Relaxed crystal structures

NiO(OH) (C2/m), relaxed in r2SCAN:
{"group": "C2/m", "cell": {"a": 9.089, "b": 2.885, "c": 5.113, "beta": 98.45}, "sites": [["Ni", "2a", 0, 0, 0], ["Ni", "2d", 0, 0.5, 0.5], ["O", "4i", 0.1052, 0, 0.6786], ["O", "4i", 0.111, 0.5, 0.2206], ["H", "4i", 0.2231, 0.5, 0.2749]]}

Ni3O2(OH)4 (C2/m), relaxed in r2SCAN:
{"group": "C2/m", "cell": {"a": 5.171, "b": 8.875, "c": 4.391, "beta": 98.71}, "sites": [["Ni", "2a", 0, 0, 0], ["Ni", "4g", 0, 0.3416, 0], ["O", "4i", 0.7245, 0, 0.237], ["O", "8j", 0.1841, 0.1541, 0.228], ["H", "8j", 0.2161, 0.1179, 0.4452]]}

KNi2O4 (R-3m), relaxed in r2SCAN:
{"group": "R-3m", "cell": {"a": 5.692, "c": 18.662}, "sites": [["Ni", "3a", 0, 0, 0], ["Ni", "9e", 0.5, 0, 0], ["K", "6c", 0, 0, 0.1655], ["O", "6c", 0, 0, 0.3845], ["O", "18h", 0.8247, 0.1753, 0.0522]]}

Ni3O4(OH)2 (P-1), relaxed in r2SCAN:
{"group": "P-1", "cell": {"a": 4.961, "b": 4.993, "c": 4.969, "alpha": 78.12, "beta": 77.39, "gamma": 120.12}, "sites": [["Ni", "1a", 0, 0, 0], ["Ni", "2i", 0.3302, 0.6562, 0.0002], ["O", "2i", 0.2596, 0.9105, 0.2202], ["O", "2i", 0.9111, 0.2628, 0.2139], ["O", "2i", 0.5591, 0.5596, 0.2078], ["H", "2i", 0.1941, 0.8317, 0.4448]]}
